Relaxed crystal structures

MgCd2Te3 (Cc), relaxed in HSE06:
{"group": "Cc", "cell": {"a": 7.992, "b": 13.845, "c": 7.996, "beta": 109.21}, "sites": [["Mg", "4a", 0, 0.0828, 0], ["Cd", "4a", 0.0002, 0.2492, 0.5014], ["Cd", "4a", 0.0007, 0.4167, 0.0014], ["Te", "4a", 0.3711, 0.0837, 0.1248], ["Te", "4a", 0.3769, 0.2523, 0.6247], ["Te", "4a", 0.3776, 0.419, 0.129]]}

MgBeS2 (I-42d), relaxed in HSE06:
{"group": "I-42d", "cell": {"a": 5.354, "c": 10.079}, "sites": [["Mg", "4a", 0, 0, 0], ["Be", "4b", 0, 0, 0.5], ["S", "8d", 0.2998, 0.25, 0.125]]}

Mg3ZnS4 (P-43m), relaxed in HSE06:
{"group": "P-43m", "cell": {"a": 5.604}, "sites": [["Mg", "3c", 0, 0.5, 0.5], ["Zn", "1a", 0, 0, 0], ["S", "4e", 0.2445, 0.2445, 0.2445]]}

Mg3ZnS4 (Pmn21), relaxed in HSE06:
{"group": "Pmn2_1", "cell": {"a": 7.963, "b": 6.906, "c": 6.406}, "sites": [["Zn", "2a", 0, 0.8313, 0], ["Mg", "2a", 0, 0.1627, 0.4974], ["Mg", "4b", 0.2489, 0.3314, -0.0017], ["S", "2a", 0, 0.8304, 0.368], ["S", "2a", 0, 0.155, 0.8808], ["S", "4b", 0.256, 0.3305, 0.3817]]}

CuMg2InS4 (I-42m), relaxed in HSE06:
{"group": "I-42m", "cell": {"a": 5.626, "c": 11.193}, "sites": [["Cu", "2a", 0, 0, 0], ["Mg", "4d", 0, 0.5, 0.25], ["In", "2b", 0, 0, 0.5], ["S", "8i", 0.2418, 0.2418, 0.1231]]}

MgHfN2 (I41/amd), relaxed in HSE06:
{"group": "I4_1/amd", "origin": 2, "cell": {"a": 4.414, "c": 9.153}, "sites": [["Mg", "4a", 0, 0.75, 0.125], ["Hf", "4b", 0, 0.25, 0.375], ["N", "8e", 0, 0.25, 0.1359]]}

CuMg2InS4 (Pmn21), relaxed in HSE06:
{"group": "Pmn2_1", "cell": {"a": 7.971, "b": 6.874, "c": 6.475}, "sites": [["Cu", "2a", 0, 0.8328, 0], ["In", "2a", 0, 0.1653, 0.4983], ["Mg", "4b", 0.2499, 0.3311, -0.002], ["S", "2a", 0, 0.8305, 0.363], ["S", "2a", 0, 0.158, 0.8806], ["S", "4b", 0.2578, 0.3306, 0.3775]]}

MgCd2Te3 (Imm2), relaxed in HSE06:
{"group": "Imm2", "cell": {"a": 4.638, "b": 13.843, "c": 6.507}, "sites": [["Mg", "2a", 0, 0, 0], ["Cd", "4d", 0, 0.3338, 0.0018], ["Te", "4d", 0, 0.1647, 0.2487], ["Te", "2b", 0, 0.5, 0.2584]]}
